Relaxed structures: I41/amd YPO4(100) on Fm-3m HgF2(111)

2 cells of YPO4(100) on 6 of HgF2(111), with [010] along [1-21]; the film is strained by −1.1% and −2.4% in the plane and +1.2% along its normal. The learned potential PET-MAD placed the film on the substrate, for up to three pairs of terminations. DFT then relaxed up to 6 Å on each side of the interface, with the rest of the substrate held and the rest of the film rigid, and the same atoms of each slab alone.

The interface (84 F, 42 Hg, 96 O, 24 P and 24 Y atoms), relaxed in r2SCAN+rVV10:
270
Lattice="0 6.7851 0 -11.7521 0 0 0 0 56" pbc="T T F"
F -7.837 2.269 7.011
F -3.92 2.269 7.011
F -0.002 2.269 7.011
F -9.796 5.662 7.011
F -5.878 5.662 7.011
F -1.961 5.662 7.011
Hg -7.837 0.006 7.769
Hg -3.92 0.006 7.769
Hg -0.002 0.006 7.769
Hg -9.796 3.399 7.769
Hg -5.878 3.399 7.769
Hg -1.961 3.399 7.769
F -9.796 1.136 8.57
F -5.879 1.136 8.57
F -1.961 1.136 8.57
F -7.838 4.528 8.57
F -3.92 4.528 8.57
F -0.003 4.528 8.57
F -7.838 0 10.209
F -3.921 0 10.209
F -0.004 0 10.209
F -9.797 3.393 10.209
F -5.88 3.393 10.209
F -1.962 3.393 10.209
Hg -9.794 1.13 10.979
Hg -5.876 1.13 10.979
Hg -1.959 1.13 10.979
Hg -7.835 4.522 10.979
Hg -3.918 4.522 10.979
Hg 0 4.522 10.979
F -7.835 2.262 11.783
F -3.917 2.262 11.783
F 0 2.262 11.783
F -9.793 5.654 11.783
F -5.876 5.654 11.783
F -1.959 5.654 11.783
F -9.793 1.131 13.382
F -5.876 1.131 13.382
F -1.959 1.131 13.382
F -7.835 4.523 13.382
F -3.917 4.523 13.382
F 0 4.523 13.382
Hg -7.835 2.262 14.182
Hg -3.917 2.262 14.182
Hg 0 2.262 14.182
Hg -9.793 5.654 14.182
Hg -5.876 5.654 14.182
Hg -1.959 5.654 14.182
F -7.835 0 14.981
F -3.917 0 14.981
F 0 0 14.981
F -9.793 3.393 14.981
F -5.876 3.393 14.981
F -1.959 3.393 14.981
F -7.835 2.262 16.581
F -3.917 2.262 16.581
F 0 2.262 16.581
F -9.793 5.654 16.581
F -5.876 5.654 16.581
F -1.959 5.654 16.581
Hg -7.835 0 17.38
Hg -3.917 0 17.38
Hg 0 0 17.38
Hg -9.793 3.393 17.38
Hg -5.876 3.393 17.38
Hg -1.959 3.393 17.38
F -9.793 1.131 18.18
F -5.876 1.131 18.18
F -1.959 1.131 18.18
F -7.835 4.523 18.18
F -3.917 4.523 18.18
F 0 4.523 18.18
F -7.835 0 19.779
F -3.917 0 19.779
F 0 0 19.779
F -9.793 3.393 19.779
F -5.876 3.393 19.779
F -1.959 3.393 19.779
Hg -9.793 1.131 20.579
Hg -5.876 1.131 20.579
Hg -1.959 1.131 20.579
Hg -7.835 4.523 20.579
Hg -3.917 4.523 20.579
Hg 0 4.523 20.579
F -7.835 2.262 21.378
F -3.917 2.262 21.378
F 0 2.262 21.378
F -9.793 5.654 21.378
F -5.876 5.654 21.378
F -1.959 5.654 21.378
F -5.868 1.094 22.936
F -11.736 4.48 22.945
F -9.731 1.141 22.993
F -2.029 1.151 22.983
F -7.899 4.539 22.985
F -3.854 4.543 22.987
Hg -0.003 2.209 23.747
Hg -5.865 5.609 23.743
Hg -7.804 2.259 23.773
Hg -3.951 2.267 23.78
Hg -9.825 5.652 23.782
Hg -1.921 5.656 23.769
F -5.89 3.383 24.422
F -0.015 6.766 24.437
F -1.873 3.376 24.52
F -7.734 6.769 24.529
F -3.969 6.762 24.532
F -9.861 3.366 24.55
F -7.864 2.556 26.207
F -3.87 2.772 26.169
F -1.997 6.012 26.221
F -9.762 6.104 26.158
F -5.771 1.024 26.415
F -11.723 1.83 26.389
F -0.011 4.398 26.412
F -5.973 5.249 26.386
Hg -9.921 3.103 26.866
Hg -1.857 3.303 26.875
Hg -7.699 6.605 26.862
Hg -4 6.632 26.877
Hg -5.879 3.127 27.288
Hg -11.72 6.501 27.3
F -2.658 1.393 28.117
F -3.309 4.737 28.139
F -8.877 1.131 28.236
F -8.885 4.547 28.224
O -0.192 1.138 29.098
O -6.147 1.391 29.076
O -5.784 4.54 29.099
O -11.602 4.778 29.085
O -4.255 0.078 30.146
O -1.73 3.471 30.175
P -11.052 1.238 30.345
Y -8.113 1.259 30.336
P -5.199 1.286 30.277
Y -2.231 1.274 30.285
O -10.126 2.457 30.278
O -4.227 2.471 30.347
P -6.683 4.631 30.34
Y -9.621 4.652 30.326
Y -3.753 4.665 30.304
P -0.79 4.682 30.291
O -7.607 5.851 30.27
O -1.762 5.867 30.358
O -10.1 0.05 30.471
O -7.634 3.443 30.46
O -6.094 1.2 31.522
O -0.271 1.323 31.529
O -11.635 4.603 31.526
O -5.718 4.715 31.531
O -2.784 1.238 32.562
O -8.644 1.271 32.578
O -3.2 4.633 32.567
O -9.087 4.664 32.578
O -4.664 0.049 33.798
O -10.541 0.059 33.775
P -9.587 1.261 33.786
Y -6.653 1.254 33.787
P -3.712 1.25 33.782
Y -0.784 1.254 33.788
O -10.541 2.46 33.787
O -4.665 2.452 33.78
O -7.192 3.45 33.771
O -1.317 3.442 33.792
Y -11.079 4.648 33.786
Y -5.199 4.647 33.79
P -2.269 4.642 33.784
P -8.146 4.651 33.786
O -1.318 5.846 33.785
O -7.194 5.852 33.792
O -8.659 1.257 35.002
O -2.783 1.257 35.002
O -9.076 4.64 35.003
O -3.2 4.64 35.003
O -6.138 1.254 36.047
O -0.262 1.254 36.047
O -11.596 4.643 36.046
O -5.72 4.643 36.046
O -10.129 0.053 37.258
O -4.253 0.053 37.258
P -11.081 1.252 37.261
Y -8.136 1.253 37.26
P -5.205 1.252 37.261
Y -2.26 1.253 37.26
O -10.131 2.453 37.264
O -4.255 2.453 37.264
O -7.604 3.446 37.263
O -1.728 3.446 37.263
Y -9.598 4.645 37.261
P -6.653 4.645 37.26
Y -3.722 4.645 37.261
P -0.777 4.645 37.26
O -7.605 5.844 37.257
O -1.729 5.844 37.257
O -6.138 1.248 38.475
O -0.262 1.248 38.475
O -11.597 4.649 38.474
O -5.721 4.649 38.474
O -8.658 1.251 39.518
O -2.782 1.251 39.518
O -9.076 4.646 39.519
O -3.2 4.646 39.519
O -10.542 0.054 40.736
O -4.666 0.054 40.736
P -9.591 1.253 40.732
Y -6.66 1.252 40.733
P -3.715 1.253 40.732
Y -0.784 1.252 40.733
O -10.543 2.452 40.73
O -4.667 2.452 40.73
O -7.191 3.445 40.73
O -1.315 3.445 40.73
Y -11.074 4.645 40.732
P -8.143 4.645 40.733
Y -5.198 4.645 40.732
P -2.266 4.645 40.733
O -7.193 5.845 40.736
O -1.317 5.845 40.736
O -8.659 1.257 41.947
O -2.783 1.257 41.947
O -9.076 4.64 41.947
O -3.2 4.64 41.947
O -6.138 1.254 42.991
O -0.262 1.254 42.991
O -11.596 4.643 42.99
O -5.72 4.643 42.99
O -10.14 0.05 44.202
O -4.264 0.05 44.202
P -11.088 1.252 44.207
Y -8.152 1.253 44.214
P -5.212 1.252 44.207
Y -2.276 1.253 44.214
O -10.142 2.456 44.208
O -4.266 2.456 44.208
O -7.593 3.443 44.207
O -1.717 3.443 44.207
Y -9.582 4.645 44.214
P -6.647 4.646 44.206
Y -3.707 4.645 44.214
P -0.77 4.646 44.206
O -7.594 5.848 44.2
O -1.718 5.848 44.2
O -6.151 1.249 45.42
O -0.275 1.249 45.42
O -11.585 4.649 45.42
O -5.709 4.649 45.42
O -8.74 1.25 46.457
O -2.864 1.25 46.457
O -8.995 4.648 46.456
O -3.119 4.648 46.456
Y -6.733 1.253 47.624
Y -0.857 1.253 47.624
Y -11.003 4.646 47.622
Y -5.127 4.646 47.622
O -10.596 0.069 47.773
O -4.72 0.069 47.773
P -9.6 1.253 47.756
P -3.724 1.253 47.756
O -10.595 2.437 47.767
O -4.719 2.437 47.767
O -7.139 3.462 47.768
O -1.263 3.462 47.768
P -8.136 4.646 47.757
P -2.26 4.646 47.757
O -7.14 5.83 47.774
O -1.264 5.83 47.774
O -8.608 1.254 48.888
O -2.732 1.254 48.888
O -9.129 4.643 48.888
O -3.253 4.643 48.888

The strained slab of I41/amd YPO4(100) alone (96 O, 24 P and 24 Y atoms), relaxed in r2SCAN+rVV10:
144
Lattice="0 6.7851 0 -11.7521 0 0 0 0 33.6" pbc="T T F"
O -6.184 1.206 6.909
O -0.309 1.206 6.909
O -11.538 4.599 6.909
O -5.662 4.599 6.909
O -10.07 0.023 8.024
O -4.194 0.023 8.024
P -11.067 1.206 8.041
P -5.191 1.206 8.041
O -10.07 2.39 8.025
O -4.194 2.39 8.025
O -7.653 3.415 8.025
O -1.776 3.415 8.025
P -6.655 4.599 8.041
P -0.779 4.599 8.041
O -7.653 5.783 8.024
O -1.777 5.783 8.024
Y -8.06 1.206 8.171
Y -2.184 1.206 8.171
Y -9.663 4.599 8.17
Y -3.787 4.599 8.17
O -6.049 1.205 9.341
O -0.173 1.205 9.341
O -11.673 4.6 9.341
O -5.797 4.6 9.341
O -8.637 1.205 10.375
O -2.761 1.205 10.375
O -9.085 4.599 10.375
O -3.209 4.599 10.375
O -10.526 0.002 11.591
O -4.65 0.002 11.591
P -9.579 1.207 11.59
Y -6.637 1.206 11.585
P -3.703 1.207 11.59
Y -0.761 1.206 11.585
O -10.527 2.41 11.587
O -4.651 2.41 11.587
O -7.195 3.394 11.586
O -1.318 3.394 11.586
Y -11.085 4.599 11.585
P -8.143 4.598 11.59
Y -5.208 4.599 11.585
P -2.267 4.598 11.59
O -7.196 5.803 11.591
O -1.32 5.803 11.591
O -8.652 1.21 12.806
O -2.776 1.21 12.806
O -9.069 4.594 12.806
O -3.193 4.594 12.806
O -11.59 4.597 13.85
O -5.714 4.597 13.85
O -6.132 1.207 13.851
O -0.256 1.207 13.851
O -10.123 0.006 15.061
O -4.247 0.006 15.061
P -11.074 1.206 15.064
Y -8.13 1.206 15.063
P -5.198 1.206 15.064
Y -2.254 1.206 15.063
O -10.124 2.406 15.067
O -4.248 2.406 15.067
O -7.598 3.4 15.067
O -1.722 3.4 15.067
Y -9.592 4.599 15.064
P -6.647 4.599 15.063
Y -3.716 4.599 15.064
P -0.771 4.599 15.063
O -7.599 5.798 15.061
O -1.722 5.798 15.061
O -6.131 1.201 16.278
O -0.255 1.201 16.278
O -11.59 4.603 16.278
O -5.714 4.603 16.278
O -8.652 1.204 17.322
O -2.776 1.204 17.322
O -9.07 4.6 17.323
O -3.194 4.6 17.323
O -10.536 0.007 18.539
O -4.66 0.007 18.539
P -9.585 1.206 18.536
Y -6.654 1.206 18.536
P -3.709 1.206 18.536
Y -0.778 1.206 18.536
O -10.537 2.405 18.533
O -4.66 2.405 18.533
O -7.185 3.399 18.533
O -1.309 3.399 18.533
Y -11.068 4.599 18.536
P -8.136 4.598 18.537
Y -5.192 4.599 18.536
P -2.26 4.598 18.537
O -7.186 5.799 18.539
O -1.31 5.799 18.539
O -8.652 1.21 19.75
O -2.776 1.21 19.75
O -9.069 4.594 19.75
O -3.193 4.594 19.75
O -6.132 1.207 20.795
O -0.256 1.207 20.795
O -11.59 4.597 20.794
O -5.714 4.597 20.794
O -10.134 0.003 22.006
O -4.258 0.003 22.006
P -11.081 1.206 22.011
Y -8.146 1.207 22.017
P -5.205 1.206 22.011
Y -2.27 1.207 22.017
O -10.136 2.409 22.011
O -4.26 2.409 22.011
O -7.587 3.396 22.01
O -1.711 3.396 22.01
Y -9.576 4.599 22.017
P -6.64 4.599 22.01
Y -3.7 4.599 22.017
P -0.764 4.599 22.01
O -7.588 5.802 22.004
O -1.712 5.802 22.004
O -6.144 1.202 23.224
O -0.268 1.202 23.224
O -11.579 4.603 23.224
O -5.703 4.603 23.224
O -8.734 1.203 24.26
O -2.858 1.203 24.26
O -8.988 4.601 24.259
O -3.112 4.601 24.259
Y -6.727 1.206 25.427
Y -0.851 1.206 25.427
Y -10.997 4.6 25.425
Y -5.121 4.6 25.425
O -10.59 0.023 25.576
O -4.713 0.023 25.576
P -9.594 1.206 25.56
P -3.718 1.206 25.56
O -10.589 2.39 25.57
O -4.713 2.39 25.57
O -7.133 3.416 25.571
O -1.257 3.416 25.571
P -8.129 4.599 25.56
P -2.253 4.599 25.56
O -7.134 5.783 25.577
O -1.258 5.783 25.577
O -8.602 1.208 26.691
O -2.726 1.208 26.691
O -9.122 4.596 26.692
O -3.246 4.596 26.692
